Relaxed structures: Fd-3m MgAl2O4(100) on P63/mmc CuAlO2(10-10)

2 cells of MgAl2O4(100) on 2 of CuAlO2(10-10), with [011] along [1-210]; the film is strained by −0.6% and −0.9% in the plane and +0.9% along its normal. The learned potential PET-MAD placed the film on the substrate, for up to three pairs of terminations. DFT then relaxed up to 6 Å on each side of the interface, with the rest of the substrate held and the rest of the film rigid, and the same atoms of each slab alone.

The interface (68 Al, 32 Cu, 18 Mg and 136 O atoms), relaxed in r2SCAN+rVV10:
254
Lattice="5.667 0 0 0 11.297 0 0 0 51.84" pbc="T T F"
Cu 0 2.819 6.538
Cu 2.834 2.819 6.538
O 0 0.961 6.567
O 2.833 0.961 6.567
O 2.831 4.678 6.569
O 5.665 4.678 6.569
Al 1.416 0.203 7.386
Al 4.25 0.203 7.386
Al 1.415 5.437 7.385
Al 4.249 5.437 7.385
O 2.831 6.596 8.095
O 5.665 6.596 8.095
O 2.833 10.343 8.097
O 5.666 10.343 8.097
Cu 2.831 8.469 8.195
Cu 5.665 8.469 8.195
O 1.417 0.965 9.073
O 4.251 0.965 9.073
Cu 1.416 2.822 9.071
Cu 4.249 2.822 9.071
O 1.416 4.679 9.073
O 4.249 4.679 9.073
Al 2.833 5.67 9.831
Al 5.666 5.67 9.831
Al 0 11.273 9.832
Al 2.833 11.273 9.832
O 1.416 6.624 10.644
O 4.25 6.624 10.644
Cu 1.418 8.472 10.636
Cu 4.251 8.472 10.636
O 1.417 10.319 10.646
O 4.251 10.319 10.646
O 0 0.956 11.477
O 2.834 0.956 11.477
Cu 0.001 2.824 11.474
Cu 2.834 2.824 11.474
O 2.833 4.691 11.477
O 5.666 4.691 11.477
Al 1.417 0 12.294
Al 4.25 0 12.294
Al 1.417 5.649 12.294
Al 4.25 5.649 12.294
O 0 6.611 13.112
O 2.834 6.611 13.112
Cu 0 8.473 13.112
Cu 2.834 8.473 13.112
O 0 10.334 13.112
O 2.834 10.334 13.112
O 1.417 0.963 13.93
O 4.25 0.963 13.93
Cu 1.417 2.824 13.93
Cu 4.25 2.824 13.93
O 1.417 4.686 13.93
O 4.25 4.686 13.93
Al 0 0 14.748
Al 2.834 0 14.748
Al 0 5.649 14.748
Al 2.834 5.649 14.748
O 1.417 6.611 15.566
O 4.25 6.611 15.566
Cu 1.417 8.473 15.566
Cu 4.25 8.473 15.566
O 1.417 10.334 15.566
O 4.25 10.334 15.566
O 0 0.963 16.384
O 2.834 0.963 16.384
Cu 0 2.824 16.384
Cu 2.834 2.824 16.384
O 0 4.686 16.384
O 2.834 4.686 16.384
Al 1.417 0 17.202
Al 4.25 0 17.202
Al 1.417 5.649 17.202
Al 4.25 5.649 17.202
O 0 6.611 18.02
O 2.834 6.611 18.02
Cu 0 8.473 18.02
Cu 2.834 8.473 18.02
O 0 10.334 18.02
O 2.834 10.334 18.02
O 1.417 0.963 18.838
O 4.25 0.963 18.838
Cu 1.417 2.824 18.838
Cu 4.25 2.824 18.838
O 1.417 4.686 18.838
O 4.25 4.686 18.838
Al 0 0 19.656
Al 2.834 0 19.656
Al 0 5.649 19.656
Al 2.834 5.649 19.656
O 1.424 6.622 20.448
O 4.248 6.626 20.45
Cu 1.421 8.481 20.475
Cu 4.242 8.482 20.469
O 1.415 10.339 20.502
O 4.242 10.336 20.501
O 2.829 0.972 21.303
O 5.654 0.961 21.301
Cu 2.838 2.832 21.292
Cu 5.665 2.828 21.279
O 0.001 4.692 21.279
O 2.845 4.691 21.288
Al 1.417 0.031 22.149
Al 4.221 0.017 22.139
Al 1.434 5.663 22.082
Al 4.248 5.685 22.08
O 0.023 6.67 22.802
O 2.826 6.642 22.888
Cu 0.005 8.518 22.96
Cu 2.792 8.525 22.988
O 2.805 10.399 23.041
O 5.655 10.365 22.989
Cu 1.361 2.89 23.633
Cu 4.337 2.889 23.621
O 1.364 1.039 23.742
O 1.406 4.727 23.739
O 4.286 1.041 23.764
O 4.308 4.729 23.759
Al 5.656 5.88 24.446
Al 2.874 5.635 24.562
Al 5.568 11.261 24.593
Al 2.841 0.383 24.737
O 4.287 6.799 25.146
Cu 1.171 8.597 25.23
Cu 4.284 8.652 25.281
O 1.343 6.553 25.368
O 4.125 10.569 25.572
O 1.227 11.093 25.851
O 2.853 1.804 25.977
O 3.002 4.991 26.306
O 2.656 8.324 26.604
Al 1.326 1.425 26.667
O 0.008 2.527 26.778
Mg 3.798 3.321 26.837
Al 2.423 6.601 26.82
Mg 3.006 9.935 27.467
O 1.401 0.96 28.424
O 1.447 6.637 28.393
O 4.65 6.688 28.506
O 4.585 0.977 28.667
Al 0.045 2.493 28.657
O 4.46 3.886 28.747
Al 0.145 8.079 28.714
O 4.545 9.527 28.721
O 1.336 3.866 28.802
Al 0.12 5.258 28.774
O 1.382 9.555 28.75
Al 0.101 10.951 28.834
Mg 2.957 1.071 29.641
Mg 3.043 6.644 29.627
O 0.094 2.593 30.587
O 0.091 5.136 30.617
O 0.142 8.228 30.57
Al 1.53 3.848 30.661
Al 4.33 3.85 30.677
Al 1.563 9.497 30.694
Al 4.36 9.496 30.699
O 0.138 10.744 30.657
O 2.932 2.579 30.824
O 2.938 5.135 30.826
O 2.964 8.219 30.793
O 2.954 10.773 30.799
Mg 0.104 1.056 31.73
Mg 0.113 6.68 31.74
O 1.672 3.848 32.614
O 4.215 3.848 32.614
O 1.672 9.497 32.614
O 4.215 9.497 32.614
Al 2.944 2.436 32.733
Al 2.944 5.26 32.732
Al 2.944 8.085 32.733
Al 2.944 10.909 32.732
O 1.672 1.024 32.851
O 4.215 1.024 32.851
O 1.672 6.672 32.851
O 4.215 6.672 32.851
Mg 0.11 3.848 33.747
Mg 0.11 9.497 33.747
O 2.944 2.29 34.647
O 2.943 5.407 34.648
O 2.944 7.938 34.647
O 2.943 11.055 34.648
Al 1.527 1.024 34.765
Al 4.361 1.024 34.765
Al 1.527 6.672 34.765
Al 4.361 6.672 34.765
O 0.111 2.29 34.883
O 0.11 5.406 34.883
O 0.111 7.939 34.883
O 0.11 11.055 34.883
Mg 2.944 3.848 35.783
Mg 2.944 9.497 35.783
O 1.382 1.024 36.68
O 4.506 1.024 36.68
O 1.382 6.673 36.68
O 4.506 6.673 36.68
Al 0.11 2.436 36.797
Al 0.11 5.261 36.798
Al 0.11 8.085 36.797
Al 0.11 10.909 36.798
O 1.382 3.848 36.916
O 4.505 3.848 36.916
O 1.382 9.497 36.916
O 4.505 9.497 36.916
Mg 2.944 1.024 37.812
Mg 2.944 6.673 37.812
O 0.11 2.583 38.713
O 0.111 5.114 38.712
O 0.11 8.231 38.713
O 0.111 10.762 38.712
Al 1.527 3.848 38.831
Al 4.36 3.848 38.831
Al 1.527 9.496 38.831
Al 4.36 9.496 38.831
O 2.943 2.582 38.949
O 2.944 5.114 38.949
O 2.943 8.23 38.949
O 2.944 10.763 38.949
Mg 0.05 1.026 39.84
Mg 0.05 6.675 39.84
O 1.667 3.853 40.737
O 1.667 9.502 40.737
O 4.219 3.847 40.758
O 4.219 9.496 40.758
O 1.655 0.948 40.906
Al 2.93 2.429 40.851
Al 2.964 5.238 40.865
O 1.655 6.596 40.906
Al 2.93 8.078 40.851
Al 2.964 10.887 40.865
O 4.179 1.01 41.021
O 4.179 6.659 41.021
Mg 0.117 3.994 41.898
Mg 0.117 9.642 41.898
Al 1.45 0.972 42.714
O 2.814 2.289 42.693
Al 1.45 6.621 42.714
O 2.814 7.938 42.693
Al 4.269 1.113 43.047
O 0.204 2.345 42.959
O 2.88 5.408 42.971
Al 4.269 6.762 43.047
O 0.204 7.994 42.959
O 2.88 11.056 42.971
O 0.023 5.547 43.087
O 0.023 11.196 43.087
Mg 2.843 3.62 44.154
Mg 2.843 9.268 44.154
Al 0.066 2.786 44.699
Al 0.066 8.435 44.699
O 4.167 2.142 44.781
O 4.167 7.791 44.781
O 1.389 3.521 45.34
O 1.389 9.17 45.34

The strained slab of Fd-3m MgAl2O4(100) alone (36 Al, 18 Mg and 72 O atoms), relaxed in r2SCAN+rVV10:
126
Lattice="5.667 0 0 0 11.297 0 0 0 33.6" pbc="T T F"
O 2.824 2.872 7.136
Mg 4.482 3.603 7.275
O 3.444 8.116 7.352
O 5.139 5.363 7.714
Al 4.142 6.724 7.916
O 0.072 2.436 7.955
Al 1.737 2.573 8.342
Mg 3.019 9.34 8.709
O 1.416 1.041 9.553
Al 0.069 5.205 9.601
O 1.236 6.688 9.594
Al 5.433 2.389 9.744
O 1.353 3.774 9.749
O 4.429 6.821 9.669
O 4.515 0.867 9.788
O 1.396 9.508 9.806
O 4.401 3.881 9.881
O 4.592 9.502 9.86
Al 0.164 10.99 9.917
Al 0.14 8.053 9.954
Mg 2.804 6.606 10.734
Mg 2.913 1.007 10.774
O 0.064 2.577 11.648
O 0.114 5.105 11.604
Al 1.503 3.814 11.711
Al 4.321 3.87 11.748
O 0.17 10.741 11.742
O 0.13 8.237 11.753
Al 1.559 9.488 11.843
Al 4.362 9.497 11.821
O 2.91 2.563 11.912
O 2.908 5.112 11.92
O 2.942 8.211 11.886
O 2.952 10.742 11.918
Mg 0.093 1.062 12.822
Mg 0.095 6.598 12.816
O 1.658 3.835 13.712
O 4.201 3.834 13.712
O 1.658 9.483 13.712
O 4.201 9.483 13.712
Al 2.93 2.423 13.83
Al 2.93 5.247 13.829
Al 2.93 8.071 13.83
Al 2.93 10.895 13.829
O 1.658 1.01 13.948
O 4.201 1.01 13.948
O 1.658 6.659 13.948
O 4.201 6.659 13.948
Mg 0.096 3.835 14.844
Mg 0.096 9.483 14.844
O 2.93 2.276 15.744
O 2.929 5.393 15.745
O 2.93 7.925 15.744
O 2.929 11.042 15.745
Al 1.513 1.01 15.863
Al 4.347 1.01 15.863
Al 1.513 6.659 15.863
Al 4.347 6.659 15.863
O 0.097 2.276 15.981
O 0.096 5.392 15.981
O 0.097 7.925 15.981
O 0.096 11.041 15.981
Mg 2.93 3.834 16.881
Mg 2.93 9.483 16.881
O 1.368 1.01 17.777
O 4.492 1.01 17.777
O 1.368 6.659 17.777
O 4.492 6.659 17.777
Al 0.096 2.422 17.895
Al 0.096 5.247 17.896
Al 0.096 8.071 17.895
Al 0.096 10.895 17.896
O 1.368 3.834 18.014
O 4.492 3.834 18.014
O 1.368 9.483 18.014
O 4.492 9.483 18.014
Mg 2.93 1.01 18.91
Mg 2.93 6.659 18.91
O 0.096 2.569 19.81
O 0.097 5.1 19.81
O 0.096 8.217 19.81
O 0.097 10.749 19.81
Al 1.513 3.834 19.928
Al 4.346 3.834 19.928
Al 1.513 9.483 19.928
Al 4.346 9.483 19.928
O 2.929 2.568 20.046
O 2.93 5.101 20.046
O 2.929 8.217 20.046
O 2.93 10.749 20.046
Mg 0.036 1.013 20.938
Mg 0.036 6.661 20.938
O 1.653 3.84 21.835
O 1.653 9.488 21.835
Al 2.916 2.416 21.948
O 4.205 3.833 21.855
Al 2.916 8.064 21.948
O 4.205 9.482 21.855
O 1.641 0.934 22.004
Al 2.95 5.225 21.963
O 1.641 6.583 22.004
Al 2.95 10.873 21.963
O 4.165 0.997 22.119
O 4.165 6.645 22.119
Mg 0.103 3.98 22.996
Mg 0.103 9.629 22.996
Al 1.436 0.959 23.811
O 2.8 2.275 23.791
Al 1.436 6.607 23.811
O 2.8 7.924 23.791
Al 4.255 1.1 24.144
O 0.19 2.331 24.056
O 2.866 5.394 24.068
Al 4.255 6.748 24.144
O 0.19 7.98 24.056
O 2.866 11.043 24.068
O 0.009 5.534 24.184
O 0.009 11.182 24.184
Mg 2.829 3.606 25.252
Mg 2.829 9.255 25.252
Al 0.052 2.773 25.796
Al 0.052 8.421 25.796
O 4.153 2.128 25.878
O 4.153 7.777 25.878
O 1.375 3.508 26.437
O 1.375 9.156 26.437
